Relaxed structures: Fe4TiSi3

One point defect at a time was put into Fe4TiSi3: Si vacancy (site 3 of 3); Si-on-Ti antisite. The perfect cell has 32 atoms. Its lattice was held, and the atoms relaxed.

Fe4TiSi3 (P4/mmm), relaxed in SG4 (VASP):
{"group": "P4/mmm", "cell": {"a": 3.924, "c": 5.547}, "sites": [["Fe", "4i", 0, 0.5, 0.2595], ["Si", "1b", 0, 0, 0.5], ["Si", "1c", 0.5, 0.5, 0], ["Si", "1d", 0.5, 0.5, 0.5], ["Ti", "1a", 0, 0, 0]]}

A neutral Si vacancy (site 3 of 3) in Fe4TiSi3 (P4/mmm), 32-atom cell, relaxed in r2SCAN (our DFT code):
{"group": "I4/mmm", "cell": {"a": 7.849, "c": 11.103}, "sites": [["Fe", "16n", 0, 0.2485, 0.1193], ["Fe", "16n", 0, 0.2529, 0.3798], ["Si", "2a", 0, 0, 0], ["Si", "4c", 0, 0.5, 0], ["Si", "4d", 0, 0.5, 0.25], ["Si", "4e", 0, 0, 0.2564], ["Si", "8h", 0.2458, 0.2458, 0.5], ["Ti", "8f", 0.25, 0.25, 0.25]]}

A neutral Si vacancy (site 3 of 3) in Fe4TiSi3 (P4/mmm), 32-atom cell, relaxed in PBEsol (our DFT code):
{"group": "I4/mmm", "cell": {"a": 7.842, "c": 11.091}, "sites": [["Fe", "16n", 0, 0.2485, 0.3809], ["Fe", "16n", 0, 0.2523, 0.1202], ["Si", "2b", 0, 0, 0.5], ["Si", "4c", 0, 0.5, 0], ["Si", "4d", 0, 0.5, 0.25], ["Si", "4e", 0, 0, 0.2434], ["Si", "8h", 0.2454, 0.2454, 0], ["Ti", "8f", 0.25, 0.25, 0.25]]}

A neutral Si vacancy (site 3 of 3) in Fe4TiSi3 (P4/mmm), 32-atom cell, relaxed in SG4 (VASP):
{"group": "I4/mmm", "cell": {"a": 7.847, "c": 11.095}, "sites": [["Fe", "16n", 0, 0.2486, 0.3808], ["Fe", "16n", 0, 0.2519, 0.1201], ["Si", "2b", 0, 0, 0.5], ["Si", "4c", 0, 0.5, 0], ["Si", "4d", 0, 0.5, 0.25], ["Si", "4e", 0, 0, 0.2437], ["Si", "8h", 0.2457, 0.2457, 0], ["Ti", "8f", 0.25, 0.25, 0.25]]}

A neutral Si vacancy (site 3 of 3) in Fe4TiSi3 (P4/mmm), 32-atom cell, relaxed in r2SCAN+rVV10 (our DFT code):
{"group": "I4/mmm", "cell": {"a": 7.834, "c": 11.082}, "sites": [["Fe", "16n", 0, 0.2485, 0.1193], ["Fe", "16n", 0, 0.2526, 0.3798], ["Si", "2a", 0, 0, 0], ["Si", "4c", 0, 0.5, 0], ["Si", "4d", 0, 0.5, 0.25], ["Si", "4e", 0, 0, 0.2563], ["Si", "8h", 0.2459, 0.2459, 0.5], ["Ti", "8f", 0.25, 0.25, 0.25]]}

A neutral Si-on-Ti antisite in Fe4TiSi3 (P4/mmm), 32-atom cell, relaxed in r2SCAN (our DFT code):
{"group": "I4/mmm", "cell": {"a": 7.849, "c": 11.103}, "sites": [["Fe", "16n", 0, 0.245, 0.127], ["Fe", "16n", 0, 0.2502, 0.37], ["Si", "2a", 0, 0, 0], ["Si", "4d", 0, 0.5, 0.25], ["Si", "4e", 0, 0, 0.2504], ["Si", "8f", 0.25, 0.25, 0.25], ["Si", "8h", 0.2497, 0.2497, 0], ["Ti", "2b", 0, 0, 0.5], ["Ti", "4c", 0, 0.5, 0]]}

A neutral Si-on-Ti antisite in Fe4TiSi3 (P4/mmm), 32-atom cell, relaxed in PBEsol (our DFT code):
{"group": "I4/mmm", "cell": {"a": 7.842, "c": 11.091}, "sites": [["Fe", "16n", 0, 0.2448, 0.1269], ["Fe", "16n", 0, 0.2503, 0.3699], ["Si", "2a", 0, 0, 0], ["Si", "4d", 0, 0.5, 0.25], ["Si", "4e", 0, 0, 0.2509], ["Si", "8f", 0.25, 0.25, 0.25], ["Si", "8h", 0.2496, 0.2496, 0.5], ["Ti", "2b", 0, 0, 0.5], ["Ti", "4c", 0, 0.5, 0]]}

A neutral Si-on-Ti antisite in Fe4TiSi3 (P4/mmm), 32-atom cell, relaxed in SG4 (VASP):
{"group": "I4/mmm", "cell": {"a": 7.847, "c": 11.095}, "sites": [["Fe", "16n", 0, 0.2449, 0.1269], ["Fe", "16n", 0, 0.2503, 0.37], ["Si", "2a", 0, 0, 0], ["Si", "4d", 0, 0.5, 0.25], ["Si", "4e", 0, 0, 0.2509], ["Si", "8f", 0.25, 0.25, 0.25], ["Si", "8h", 0.2496, 0.2496, 0.5], ["Ti", "2b", 0, 0, 0.5], ["Ti", "4c", 0, 0.5, 0]]}

A neutral Si-on-Ti antisite in Fe4TiSi3 (P4/mmm), 32-atom cell, relaxed in r2SCAN+rVV10 (our DFT code):
{"group": "I4/mmm", "cell": {"a": 7.834, "c": 11.082}, "sites": [["Fe", "16n", 0, 0.245, 0.127], ["Fe", "16n", 0, 0.2502, 0.3701], ["Si", "2a", 0, 0, 0], ["Si", "4d", 0, 0.5, 0.25], ["Si", "4e", 0, 0, 0.2504], ["Si", "8f", 0.25, 0.25, 0.25], ["Si", "8h", 0.2497, 0.2497, 0], ["Ti", "2b", 0, 0, 0.5], ["Ti", "4c", 0, 0.5, 0]]}
